Relaxed structures: C2/m As2Te3(100) on R-3m NaRhO2(0001)

2 cells of As2Te3(100) on 10 of NaRhO2(0001), with [010] along [5-1-40]; the film is strained by +5.0% and −0.9% in the plane and −0.5% along its normal. The learned potential PET-MAD placed the film on the substrate, for up to three pairs of terminations. DFT then relaxed up to 6 Å on each side of the interface, with the rest of the substrate held and the rest of the film rigid, and the same atoms of each slab alone.

The interface (32 As, 40 Na, 80 O, 40 Rh and 48 Te atoms), relaxed in r2SCAN+rVV10:
240
Lattice="-1.5554 -8.0821 0 9.3324 -5.3881 0 0 0 64" pbc="T T F"
Na 7.752 -9.896 7.115
Na -0.025 -7.202 7.115
Na 6.197 -7.202 7.115
Na 4.641 -4.508 7.115
Na 3.086 -1.814 7.115
O 1.544 -8.089 8.399
O 7.766 -8.089 8.399
O -0.011 -5.395 8.399
O 6.21 -5.395 8.399
O 4.655 -2.701 8.399
O 6.232 -10.771 8.451
O -1.545 -8.077 8.451
O 4.676 -8.077 8.451
O 3.121 -5.383 8.451
O 1.565 -2.689 8.451
Rh 4.674 -11.668 9.425
Rh 3.119 -8.974 9.425
Rh 1.564 -6.28 9.425
Rh 7.785 -6.28 9.425
Rh 0.008 -3.586 9.425
Rh 7.77 -11.677 9.473
Rh 6.215 -8.983 9.473
Rh 4.66 -6.289 9.473
Rh 3.104 -3.595 9.473
Rh 1.549 -0.901 9.473
O 1.57 -9.869 10.493
O 4.651 -9.886 10.479
O 7.791 -9.869 10.493
O 0.014 -7.175 10.493
O 3.095 -7.192 10.479
O 6.236 -7.175 10.493
O 1.54 -4.498 10.479
O 4.681 -4.481 10.493
O 7.762 -4.498 10.479
O -0.015 -1.804 10.479
Na 6.224 -10.776 11.963
Na -1.553 -8.082 11.963
Na 1.558 -8.084 11.968
Na 4.668 -8.082 11.963
Na 7.779 -8.084 11.968
Na 0.002 -5.39 11.968
Na 3.113 -5.388 11.963
Na 6.224 -5.39 11.968
Na 1.558 -2.694 11.963
Na 4.669 -2.696 11.968
O 7.777 -11.674 13.453
O 3.111 -8.98 13.453
O 6.222 -8.98 13.453
O 1.555 -6.286 13.453
O 4.666 -6.286 13.453
O 7.777 -6.286 13.453
O 0 -3.592 13.453
O 3.111 -3.592 13.453
O 6.222 -3.592 13.453
O 1.555 -0.898 13.453
Rh 4.666 -9.878 14.482
Rh 7.777 -9.878 14.482
Rh 0 -7.184 14.482
Rh 3.111 -7.184 14.482
Rh 6.222 -7.184 14.482
Rh 1.555 -4.49 14.482
Rh 4.666 -4.49 14.482
Rh 7.777 -4.49 14.482
Rh 0 -1.796 14.482
Rh 3.111 -1.796 14.482
O 6.222 -10.776 15.511
O 1.555 -8.082 15.511
O 4.666 -8.082 15.511
O 7.777 -8.082 15.511
O 0 -5.388 15.511
O 3.111 -5.388 15.511
O 6.222 -5.388 15.511
O 1.555 -2.694 15.511
O 4.666 -2.694 15.511
O 0 0 15.511
Na 7.777 -11.674 17.008
Na 3.111 -8.98 17.008
Na 6.222 -8.98 17.008
Na 1.555 -6.286 17.008
Na 4.666 -6.286 17.008
Na 7.777 -6.286 17.008
Na 0 -3.592 17.008
Na 3.111 -3.592 17.008
Na 6.222 -3.592 17.008
Na 1.555 -0.898 17.008
O 4.666 -9.878 18.505
O 7.777 -9.878 18.505
O 0 -7.184 18.505
O 3.111 -7.184 18.505
O 6.222 -7.184 18.505
O 1.555 -4.49 18.505
O 4.666 -4.49 18.505
O 7.777 -4.49 18.505
O 0 -1.796 18.505
O 3.111 -1.796 18.505
Rh 6.222 -10.776 19.534
Rh 1.555 -8.082 19.534
Rh 4.666 -8.082 19.534
Rh 7.777 -8.082 19.534
Rh 0 -5.388 19.534
Rh 3.111 -5.388 19.534
Rh 6.222 -5.388 19.534
Rh 1.555 -2.694 19.534
Rh 4.666 -2.694 19.534
Rh 0 0 19.534
O 7.777 -11.674 20.563
O 3.111 -8.98 20.563
O 6.222 -8.98 20.563
O 1.555 -6.286 20.563
O 4.666 -6.286 20.563
O 7.777 -6.286 20.563
O 0 -3.592 20.563
O 3.111 -3.592 20.563
O 6.222 -3.592 20.563
O 1.555 -0.898 20.563
Na 4.665 -9.877 22.068
Na 7.772 -9.874 22.068
Na -0.005 -7.183 22.062
Na 3.113 -7.185 22.065
Na 6.223 -7.181 22.07
Na 1.555 -4.496 22.065
Na 4.668 -4.495 22.069
Na 7.771 -4.488 22.07
Na -0.004 -1.798 22.066
Na 3.111 -1.801 22.062
O 1.541 -8.088 23.549
O 7.773 -13.463 23.569
O 6.22 -10.761 23.577
O 4.683 -8.067 23.578
O 7.761 -8.082 23.576
O -0.019 -5.393 23.563
O 3.127 -5.393 23.581
O 6.211 -5.394 23.584
O 1.566 -2.704 23.566
O 4.656 -2.713 23.565
Rh 4.669 -11.67 24.591
Rh 7.76 -11.676 24.601
Rh 3.115 -8.979 24.561
Rh 6.212 -8.977 24.618
Rh 1.556 -6.287 24.573
Rh 4.663 -6.292 24.624
Rh 7.781 -6.282 24.594
Rh 0.002 -3.591 24.579
Rh 3.103 -3.606 24.608
Rh 1.543 -0.908 24.586
O 3.097 -7.2 25.545
O 1.565 -9.878 25.556
O 4.648 -9.879 25.568
O 7.778 -9.863 25.601
O -0.004 -7.185 25.57
O 6.242 -7.176 25.637
O 1.534 -4.503 25.558
O 4.682 -4.485 25.629
O 7.766 -4.492 25.578
O -0.004 -1.805 25.563
Na 1.542 -8.114 26.891
Na 3.113 -10.748 26.973
Na 7.834 -8.073 27.038
Na -0.09 -5.41 26.958
Na 6.264 -5.379 27.029
Te 2.26 -2.342 28.988
Te 1.627 -6.281 29.207
Te 7.827 -9.263 30.226
Te 8.511 -5.257 30.192
As 2.407 -8.636 30.299
As 3.377 -4.47 30.37
As -0.259 -6.142 31.447
As 0.39 -2.124 31.368
Te 4.171 -10.896 31.601
Te 4.934 -6.863 31.602
Te 1.052 -8.455 32.537
Te 1.888 -4.367 32.547
As 7.126 -5.164 32.605
As 6.37 -9.214 32.73
Te 8.378 -7.38 33.743
Te 7.586 -11.442 33.777
As 3.671 -6.719 33.922
As 4.446 -2.709 33.914
Te 4.668 -9 35.09
Te 5.445 -4.959 35.09
Te 0.362 -8.351 36.084
Te 1.139 -4.31 36.084
As 2.071 -6.613 37.285
As 2.848 -2.572 37.285
Te 6.736 -11.232 37.462
Te 7.513 -7.191 37.462
As -1.375 -8.171 38.562
As -0.598 -4.13 38.562
Te 3.939 -8.853 38.826
Te 4.716 -4.812 38.826
Te 0.866 -6.399 39.619
Te 1.644 -2.357 39.619
As 5.408 -11.11 39.873
As 6.186 -7.069 39.873
Te 7.411 -9.395 40.973
Te 8.189 -5.354 40.973
As 2.744 -8.628 41.159
As 3.522 -4.587 41.159
Te 3.682 -10.941 42.354
Te 4.459 -6.9 42.354
Te 0.154 -6.251 43.347
Te 0.931 -2.21 43.347
As 1.085 -8.554 44.549
As 1.862 -4.513 44.549
Te 6.527 -9.132 44.726
Te 7.305 -5.091 44.726
As 7.749 -11.459 45.826
As 8.527 -7.418 45.826
Te 3.73 -6.753 46.09
Te 4.508 -2.712 46.09
Te -0.12 -8.34 46.883
Te 0.658 -4.298 46.883
As 5.2 -9.01 47.137
As 5.978 -4.969 47.137
Te 6.425 -11.336 48.237
Te 7.203 -7.295 48.237
As 2.536 -6.528 48.423
As 3.314 -2.487 48.423
Te 3.473 -8.841 49.617
Te 4.251 -4.8 49.617
Te -0.832 -8.192 50.611
Te -0.055 -4.151 50.611
As 0.876 -6.454 51.812
As 1.654 -2.413 51.812
Te 5.55 -11.098 51.964
Te 6.328 -7.056 51.964
As 7.543 -9.363 53.095
As 8.32 -5.322 53.095
Te 2.787 -8.708 53.373
Te 3.565 -4.667 53.373
Te -0.366 -6.279 54.121
Te 0.412 -2.237 54.121
As 4.266 -10.972 54.386
As 5.044 -6.931 54.386
Te 6.243 -9.301 55.519
Te 7.021 -5.26 55.519
As 1.676 -8.497 55.733
As 2.454 -4.456 55.733
Te 3.377 -6.747 56.915
Te 4.154 -2.706 56.915

The strained slab of C2/m As2Te3(100) alone (32 As and 48 Te atoms), relaxed in r2SCAN+rVV10:
80
Lattice="-1.5554 -8.0821 0 9.3324 -5.3881 0 0 0 43.2" pbc="T T F"
Te 1.241 -6.428 7.581
Te 2.018 -2.387 7.581
As 2.19 -8.723 8.756
As 2.968 -4.682 8.755
Te 7.761 -9.263 8.96
Te 8.54 -5.223 8.96
As -0.401 -6.234 10.085
As 0.378 -2.193 10.085
Te 4.235 -10.907 10.307
Te 5.013 -6.866 10.306
Te 1.064 -8.507 11.104
Te 1.842 -4.466 11.104
As 6.412 -9.149 11.368
As 7.189 -5.108 11.369
Te 7.611 -11.479 12.486
Te 8.39 -7.438 12.486
As 3.756 -6.679 12.6
As 4.533 -2.638 12.601
Te 4.679 -8.998 13.839
Te 5.457 -4.957 13.839
Te 0.373 -8.35 14.833
Te 1.151 -4.309 14.833
As 2.082 -6.612 16.034
As 2.86 -2.571 16.034
Te 6.747 -11.231 16.211
Te 7.525 -7.19 16.211
As -1.364 -8.169 17.311
As -0.586 -4.128 17.311
Te 3.95 -8.851 17.575
Te 4.728 -4.81 17.575
Te 0.878 -6.397 18.368
Te 1.656 -2.356 18.368
As 5.42 -11.108 18.622
As 6.198 -7.067 18.622
Te 7.423 -9.393 19.722
Te 8.2 -5.352 19.722
As 2.756 -8.626 19.908
As 3.534 -4.585 19.908
Te 3.693 -10.939 21.103
Te 4.471 -6.898 21.103
Te 0.165 -6.25 22.097
Te 0.943 -2.208 22.097
As 1.096 -8.553 23.298
As 1.874 -4.511 23.298
Te 6.539 -9.131 23.475
Te 7.317 -5.09 23.475
As 7.761 -11.457 24.575
As 8.538 -7.416 24.575
Te 3.742 -6.751 24.839
Te 4.52 -2.71 24.839
Te -0.108 -8.338 25.632
Te 0.67 -4.297 25.632
As 5.212 -9.008 25.886
As 5.99 -4.967 25.886
Te 6.437 -11.334 26.986
Te 7.215 -7.293 26.986
As 2.548 -6.526 27.172
As 3.325 -2.485 27.172
Te 3.485 -8.839 28.367
Te 4.263 -4.798 28.367
Te -0.821 -8.19 29.36
Te -0.043 -4.149 29.36
As 0.888 -6.452 30.562
As 1.666 -2.412 30.562
Te 5.562 -11.096 30.713
Te 6.339 -7.055 30.713
As 7.554 -9.361 31.845
As 8.332 -5.32 31.845
Te 2.799 -8.706 32.122
Te 3.577 -4.665 32.122
Te -0.355 -6.277 32.87
Te 0.423 -2.236 32.87
As 4.278 -10.971 33.135
As 5.056 -6.93 33.135
Te 6.255 -9.299 34.268
Te 7.032 -5.258 34.268
As 1.688 -8.495 34.483
As 2.466 -4.454 34.483
Te 3.388 -6.745 35.664
Te 4.166 -2.704 35.664
